Relaxed crystal structures

Pb3TiO4 (I4/mcm), relaxed in r2SCAN+U+rVV10:
{"group": "I4/mcm", "cell": {"a": 5.368, "c": 18.157}, "sites": [["Pb", "4a", 0, 0, 0.25], ["Pb", "8g", 0, 0.5, 0.1126], ["Ti", "4c", 0, 0, 0], ["O", "8f", 0, 0, 0.1078], ["O", "8h", 0.1854, 0.6854, 0]]}

Pb3TiO4 (Pm), relaxed in r2SCAN+U+rVV10:
{"group": "Pm", "cell": {"a": 4.18, "b": 3.831, "c": 26.009, "beta": 91.69}, "sites": [["Pb", "1a", 0, 0, 0], ["O", "1b", 0.6578, 0.5, -0.0003], ["Ti", "1b", 0.5815, 0.5, 0.0724], ["O", "1a", 0.6737, 0, 0.0729], ["O", "1b", 0.1547, 0.5, 0.0715], ["Pb", "1a", 0.0574, 0, 0.1496], ["O", "1b", 0.6783, 0.5, 0.1486], ["Ti", "1b", 0.6103, 0.5, 0.2241], ["O", "1a", 0.697, 0, 0.2236], ["O", "1b", 0.1849, 0.5, 0.2237], ["Pb", "1a", 0.0823, 0, 0.2987], ["O", "1b", 0.704, 0.5, 0.2987], ["Ti", "1b", 0.6337, 0.5, 0.3762], ["O", "1a", 0.7261, 0, 0.3743], ["O", "1b", 0.206, 0.5, 0.3761], ["Pb", "1a", 0.0726, 0, 0.4478], ["O", "1b", 0.7337, 0.5, 0.4476], ["Pb", "1b", 0.3595, 0.5, 0.5688], ["O", "1a", 0.3644, 0, 0.6171], ["O", "1b", -0.1387, 0.5, 0.6098], ["Pb", "1a", -0.128, 0, 0.6593], ["Pb", "1b", 0.3998, 0.5, 0.7659], ["Pb", "1a", -0.091, 0, 0.8305], ["Pb", "1b", 0.4298, 0.5, 0.8975]]}

Pb3TiO4 (P42/mbc), relaxed in r2SCAN+U+rVV10:
{"group": "P4_2/mbc", "cell": {"a": 9.659, "c": 6.235}, "sites": [["Ti", "4d", 0, 0.5, 0.25], ["Pb", "8h", 0.1938, 0.2014, 0], ["Pb", "4b", 0, 0, 0.25], ["O", "8g", 0.6453, 0.1453, 0.25], ["O", "8h", 0.0817, 0.6031, 0]]}

Pb3TiO4 (Pm), relaxed in r2SCAN+U+rVV10:
{"group": "Pm", "cell": {"a": 4.196, "b": 3.863, "c": 74.775, "beta": 90.68}, "sites": [["Pb", "1a", 0, 0, 0], ["O", "1b", 0.656, 0.5, -0.0001], ["Ti", "1b", 0.5691, 0.5, 0.0252], ["O", "1a", 0.6583, 0, 0.0254], ["O", "1b", 0.1446, 0.5, 0.025], ["Pb", "1a", 0.0359, 0, 0.0518], ["O", "1b", 0.6602, 0.5, 0.0515], ["Ti", "1b", 0.582, 0.5, 0.0775], ["O", "1a", 0.667, 0, 0.0775], ["O", "1b", 0.1591, 0.5, 0.0775], ["Pb", "1a", 0.0486, 0, 0.1037], ["O", "1b", 0.6698, 0.5, 0.1036], ["Ti", "1b", 0.5923, 0.5, 0.1296], ["O", "1a", 0.6768, 0, 0.1296], ["O", "1b", 0.1695, 0.5, 0.1296], ["Pb", "1a", 0.0589, 0, 0.1557], ["O", "1b", 0.6799, 0.5, 0.1556], ["Ti", "1b", 0.6025, 0.5, 0.1817], ["O", "1a", 0.687, 0, 0.1816], ["O", "1b", 0.1798, 0.5, 0.1816], ["Pb", "1a", 0.0692, 0, 0.2077], ["O", "1b", 0.69, 0.5, 0.2076], ["Ti", "1b", 0.6127, 0.5, 0.2337], ["O", "1a", 0.6972, 0, 0.2336], ["O", "1b", 0.19, 0.5, 0.2337], ["Pb", "1a", 0.0794, 0, 0.2598], ["O", "1b", 0.7003, 0.5, 0.2597], ["Ti", "1b", 0.6229, 0.5, 0.2858], ["O", "1a", 0.7075, 0, 0.2857], ["O", "1b", 0.2002, 0.5, 0.2857], ["Pb", "1a", 0.0896, 0, 0.3118], ["O", "1b", 0.7106, 0.5, 0.3117], ["Ti", "1b", 0.6332, 0.5, 0.3378], ["O", "1a", 0.7178, 0, 0.3377], ["O", "1b", 0.2104, 0.5, 0.3377], ["Pb", "1a", 0.0995, 0, 0.3638], ["O", "1b", 0.721, 0.5, 0.3638], ["Ti", "1b", 0.6434, 0.5, 0.39], ["O", "1a", 0.7286, 0, 0.3898], ["O", "1b", 0.2204, 0.5, 0.3898], ["Pb", "1a", 0.1065, 0, 0.4155], ["O", "1b", 0.7321, 0.5, 0.4158], ["Ti", "1b", 0.6511, 0.5, 0.4425], ["O", "1a", 0.7425, 0, 0.4419], ["O", "1b", 0.2255, 0.5, 0.4425], ["Pb", "1a", 0.0815, 0, 0.4671], ["O", "1b", 0.7468, 0.5, 0.4673], ["Pb", "1b", 0.3764, 0.5, 0.5086], ["O", "1a", 0.3755, 0, 0.5253], ["O", "1b", 0.8727, 0.5, 0.5229], ["Pb", "1a", 0.8786, 0, 0.5397], ["Pb", "1b", 0.3861, 0.5, 0.5743], ["O", "1a", 0.3897, 0, 0.591], ["O", "1b", 0.8892, 0.5, 0.5886], ["Pb", "1a", 0.8927, 0, 0.6054], ["Pb", "1b", 0.3999, 0.5, 0.64], ["O", "1a", 0.4034, 0, 0.6566], ["O", "1b", 0.9029, 0.5, 0.6543], ["Pb", "1a", 0.9064, 0, 0.6711], ["Pb", "1b", 0.4138, 0.5, 0.7057], ["O", "1a", 0.4174, 0, 0.7223], ["O", "1b", 0.9168, 0.5, 0.7199], ["Pb", "1a", 0.9204, 0, 0.7368], ["Pb", "1b", 0.4289, 0.5, 0.7742], ["Pb", "1a", 0.9324, 0, 0.7954], ["Pb", "1b", 0.436, 0.5, 0.8199], ["Pb", "1a", 0.9396, 0, 0.8446], ["Pb", "1b", 0.4449, 0.5, 0.8699], ["Pb", "1a", 0.9512, 0, 0.8945], ["Pb", "1b", 0.4587, 0.5, 0.919], ["Pb", "1a", 0.9594, 0, 0.9442], ["Pb", "1b", 0.4786, 0.5, 0.9663]]}

Pb3TiO4 (Pm), relaxed in r2SCAN+U+rVV10:
{"group": "Pm", "cell": {"a": 4.232, "b": 3.844, "c": 33.455, "beta": 90.36}, "sites": [["Pb", "1a", 0, 0, 0], ["O", "1b", 0.6596, 0.5, 0], ["Ti", "1b", 0.5687, 0.5, 0.0561], ["O", "1a", 0.6634, 0, 0.0567], ["O", "1b", 0.1482, 0.5, 0.0555], ["Pb", "1a", 0.0323, 0, 0.1157], ["O", "1b", 0.6598, 0.5, 0.1151], ["Ti", "1b", 0.5764, 0.5, 0.1732], ["O", "1a", 0.6657, 0, 0.1731], ["O", "1b", 0.1579, 0.5, 0.1731], ["Pb", "1a", 0.0397, 0, 0.2315], ["O", "1b", 0.6643, 0.5, 0.2313], ["Ti", "1b", 0.5815, 0.5, 0.2897], ["O", "1a", 0.6702, 0, 0.2893], ["O", "1b", 0.163, 0.5, 0.2896], ["Pb", "1a", 0.0433, 0, 0.3473], ["O", "1b", 0.6702, 0.5, 0.3475], ["Ti", "1b", 0.5885, 0.5, 0.4065], ["O", "1a", 0.6573, 0, 0.4045], ["O", "1b", 0.165, 0.5, 0.4064], ["Pb", "1a", 0.0761, 0, 0.4608], ["O", "1b", 0.6777, 0.5, 0.4647], ["Pb", "1b", 0.5797, 0.5, 0.5339], ["O", "1a", 0.2913, 0, 0.5264], ["Pb", "1a", 0.9653, 0, 0.6215], ["O", "1b", 0.9641, 0.5, 0.6593], ["O", "1a", 0.4615, 0, 0.6527], ["Pb", "1b", 0.4654, 0.5, 0.6909], ["Pb", "1a", 0.9608, 0, 0.7714], ["Pb", "1b", 0.4642, 0.5, 0.8188], ["Pb", "1a", 0.9719, 0, 0.8737], ["Pb", "1b", 0.4826, 0.5, 0.9223]]}

Pb3TiO4 (Pm), relaxed in r2SCAN+U+rVV10:
{"group": "Pm", "cell": {"a": 4.156, "b": 3.851, "c": 34.371, "beta": 91.98}, "sites": [["Ti", "1b", 0.569, 0.5, 0.002], ["O", "1a", 0.6412, 0, -0.0032], ["O", "1b", 0.1416, 0.5, 0.0003], ["Pb", "1a", 0.0587, 0, 0.0539], ["O", "1b", 0.6574, 0.5, 0.0556], ["Ti", "1b", 0.6005, 0.5, 0.1138], ["O", "1a", 0.6804, 0, 0.1124], ["O", "1b", 0.1719, 0.5, 0.1125], ["Pb", "1a", 0.0787, 0, 0.1696], ["O", "1b", 0.6921, 0.5, 0.1696], ["Ti", "1b", 0.6301, 0.5, 0.2274], ["O", "1a", 0.7125, 0, 0.2264], ["O", "1b", 0.2015, 0.5, 0.2265], ["Pb", "1a", 0.1046, 0, 0.2833], ["O", "1b", 0.7237, 0.5, 0.2834], ["Ti", "1b", 0.6578, 0.5, 0.3422], ["O", "1a", 0.7464, 0, 0.3406], ["O", "1b", 0.2269, 0.5, 0.3418], ["Pb", "1a", 1.0997, 0, 0.3963], ["O", "1b", 0.7582, 0.5, 0.3961], ["Pb", "1b", 0.3614, 0.5, 0.4885], ["O", "1a", 0.3683, 0, 0.5246], ["O", "1b", 0.8653, 0.5, 0.5198], ["Pb", "1a", 0.8775, 0, 0.5569], ["Pb", "1b", 0.399, 0.5, 0.6327], ["O", "1a", 0.4094, 0, 0.6687], ["O", "1b", 0.9081, 0.5, 0.6639], ["Pb", "1a", 0.9185, 0, 0.7012], ["Pb", "1b", 0.4457, 0.5, 0.7801], ["Pb", "1a", 0.9576, 0, 0.8267], ["Pb", "1b", 0.4744, 0.5, 0.8803], ["Pb", "1a", 0.9848, 0, 0.9286]]}

Pb3TiO4 (Cm), relaxed in r2SCAN+U+rVV10:
{"group": "Cm", "cell": {"a": 5.672, "b": 5.563, "c": 26.239, "beta": 91.14}, "sites": [["Pb", "2a", 0.985, 0, 0], ["O", "2a", 0.5834, 0, -0.0011], ["Ti", "2a", 0.5421, 0, 0.0708], ["O", "4b", 0.3354, 0.2586, 0.0709], ["Pb", "2a", 0.0207, 0, 0.148], ["O", "2a", 0.5963, 0, 0.1469], ["Ti", "2a", 0.5563, 0, 0.2218], ["O", "4b", 0.3467, 0.255, 0.2213], ["Pb", "2a", 0.033, 0, 0.2955], ["O", "2a", 0.6095, 0, 0.2959], ["Ti", "2a", 0.5694, 0, 0.3732], ["O", "4b", 0.363, 0.2597, 0.372], ["Pb", "2a", 1.0206, 0, 0.4432], ["O", "2a", 0.6219, 0, 0.4439], ["Pb", "2a", 0.403, 0, 0.5666], ["O", "4b", 0.1542, 0.2504, 0.6117], ["Pb", "2a", 0.9087, 0, 0.6577], ["Pb", "2a", 0.4207, 0, 0.7655], ["Pb", "2a", 0.926, 0, 0.8295], ["Pb", "2a", 0.4385, 0, 0.8957]]}

Pb3TiO4 (Pmc21), relaxed in r2SCAN+U+rVV10:
{"group": "Pmc2_1", "cell": {"a": 9.063, "b": 5.413, "c": 5.428}, "sites": [["Pb", "2a", 0, 0.2225, 0], ["Pb", "4c", 0.2743, 0.2409, 0.4824], ["Ti", "2b", 0.5, 0.2464, 0.0079], ["O", "2b", 0.5, 0.0677, 0.3433], ["O", "2b", 0.5, 0.4485, 0.7267], ["O", "4c", 0.2847, 0.209, 0.0371]]}

Pb3TiO4 (R3m), relaxed in r2SCAN+U+rVV10:
{"group": "R3m", "cell": {"a": 7.686, "c": 8.294}, "sites": [["Ti", "3a", 0, 0, 0], ["O", "3a", 0, 0, 0.2226], ["O", "9b", 0.127, -0.127, -0.079], ["Pb", "9b", 0.1589, -0.1589, 0.3512]]}

Pb3TiO4 (P4/ncc), relaxed in r2SCAN+U+rVV10:
{"group": "P4/ncc", "origin": 2, "cell": {"a": 7.414, "c": 11.095}, "sites": [["Ti", "4b", 0.75, 0.25, 0], ["Pb", "4c", 0.25, 0.25, 0.0023], ["Pb", "8f", 0.5088, 0.4912, 0.25], ["O", "16g", 0.948, 0.272, 0.0968]]}

Pb3TiO4 (Cm), relaxed in r2SCAN+U+rVV10:
{"group": "Cm", "cell": {"a": 51.994, "b": 3.826, "c": 4.196, "beta": 91.25}, "sites": [["Pb", "2a", 0, 0, 0], ["Pb", "2a", 0.0607, 0, 0.4279], ["Pb", "2a", 0.1354, 0, 0.4904], ["Pb", "2a", 0.21, 0, 0.5134], ["Pb", "2a", 0.2847, 0, 0.5059], ["Pb", "2a", 0.3691, 0, 0.4741], ["Pb", "2a", 0.4549, 0, 0.49], ["Pb", "2a", 0.8355, 0, 0.9736], ["Pb", "2a", 0.9014, 0, 0.987], ["Ti", "2a", 0.5969, 0, 0.0159], ["Ti", "2a", 0.6728, 0, 0.0422], ["Ti", "2a", 0.7486, 0, 0.0627], ["O", "2a", 0.0978, 0, 0.1122], ["O", "2a", 0.1732, 0, 0.1306], ["O", "2a", 0.2485, 0, 0.156], ["O", "2a", 0.4759, 0, 0.9959], ["O", "2a", 0.5612, 0, 0.0942], ["O", "2a", 0.5971, 0, 0.5909], ["O", "2a", 0.6356, 0, 0.1127], ["O", "2a", 0.6732, 0, 0.6189], ["O", "2a", 0.7107, 0, 0.1359], ["O", "2a", 0.7492, 0, 0.6381], ["O", "2a", 0.7851, 0, 0.1637], ["O", "2a", 0.9799, 0, 0.4983]]}

Pb2TiO4 (Cmc21), no spin, relaxed in r2SCAN+U+rVV10:
{"group": "Cmc2_1", "cell": {"a": 13.742, "b": 5.41, "c": 5.489}, "sites": [["Pb", "8b", 0.3531, 0.2337, 0.47], ["Ti", "4a", 0.5, 0.2496, -0.001], ["O", "4a", 0.5, 0.0652, 0.3356], ["O", "4a", 0.5, 0.4468, 0.7176], ["O", "8b", 0.3587, 0.2098, 0.0352]]}

Pb3TiO4 (Pnma), relaxed in r2SCAN+U+rVV10:
{"group": "Pnma", "cell": {"a": 63.293, "b": 3.79, "c": 4.558}, "sites": [["Pb", "4c", 0.0169, 0.25, 0.247], ["Pb", "4c", 0.2114, 0.25, 0.2502], ["Pb", "4c", 0.2648, 0.25, 0.2621], ["Pb", "4c", 0.3282, 0.25, 0.2218], ["Pb", "4c", 0.3883, 0.25, 0.1963], ["Pb", "4c", 0.449, 0.25, 0.2287], ["Ti", "4c", 0.0818, 0.25, 0.1517], ["Ti", "4c", 0.1426, 0.25, 0.1511], ["O", "4c", 0.0519, 0.25, 0.0349], ["O", "4c", 0.0818, 0.25, 0.535], ["O", "4c", 0.1119, 0.25, 0.0433], ["O", "4c", 0.1432, 0.25, 0.5382], ["O", "4c", 0.1716, 0.25, 0.0363], ["O", "4c", 0.358, 0.25, 0.5369], ["O", "4c", 0.4185, 0.25, 0.5368], ["O", "4c", 0.4832, 0.25, 0.4697]]}

Pb3TiO4 (P21/m), no spin, relaxed in r2SCAN+U+rVV10:
{"group": "P2_1/m", "cell": {"a": 4.546, "b": 3.799, "c": 78.162, "beta": 90.04}, "sites": [["Pb", "2e", 0.7488, 0.75, 0.0137], ["O", "2e", 0.0282, 0.25, 0.0137], ["Pb", "2e", 0.2521, 0.25, 0.041], ["O", "2e", 0.9728, 0.75, 0.0411], ["Pb", "2e", 0.7494, 0.75, 0.0684], ["O", "2e", 0.0287, 0.25, 0.0684], ["Pb", "2e", 0.2487, 0.25, 0.0957], ["O", "2e", 0.9716, 0.75, 0.0957], ["Pb", "2e", 0.7305, 0.75, 0.1234], ["O", "2e", 0.0368, 0.25, 0.1241], ["Ti", "2e", 0.1536, 0.25, 0.1482], ["O", "2e", 0.5376, 0.25, 0.1483], ["O", "2e", 0.0406, 0.75, 0.1481], ["Pb", "2e", 0.696, 0.75, 0.1726], ["O", "2e", 0.0458, 0.25, 0.1727], ["Ti", "2e", 0.1508, 0.25, 0.1971], ["O", "2e", 0.5358, 0.25, 0.1972], ["O", "2e", 0.0427, 0.75, 0.1972], ["Pb", "2e", 0.6971, 0.75, 0.2216], ["O", "2e", 0.0454, 0.25, 0.2216], ["Ti", "2e", 0.1509, 0.25, 0.2461], ["O", "2e", 0.5358, 0.25, 0.2461], ["O", "2e", 0.0426, 0.75, 0.2461], ["Pb", "2e", 0.6972, 0.75, 0.2705], ["O", "2e", 0.0455, 0.25, 0.2706], ["Ti", "2e", 0.1512, 0.25, 0.2951], ["O", "2e", 0.5362, 0.25, 0.2951], ["O", "2e", 0.0422, 0.75, 0.2951], ["Pb", "2e", 0.6998, 0.75, 0.3193], ["O", "2e", 0.0453, 0.25, 0.3195], ["Ti", "2e", 0.1537, 0.25, 0.3443], ["O", "2e", 0.5414, 0.25, 0.3448], ["O", "2e", 0.0412, 0.75, 0.3439], ["Pb", "2e", 0.7226, 0.75, 0.368], ["O", "2e", 0.0393, 0.25, 0.3679], ["Pb", "2e", 0.2406, 0.25, 0.3996], ["Pb", "2e", 0.7588, 0.75, 0.4197], ["Pb", "2e", 0.2518, 0.25, 0.4434], ["Pb", "2e", 0.7542, 0.75, 0.4654], ["Pb", "2e", 0.25, 0.25, 0.4886]]}
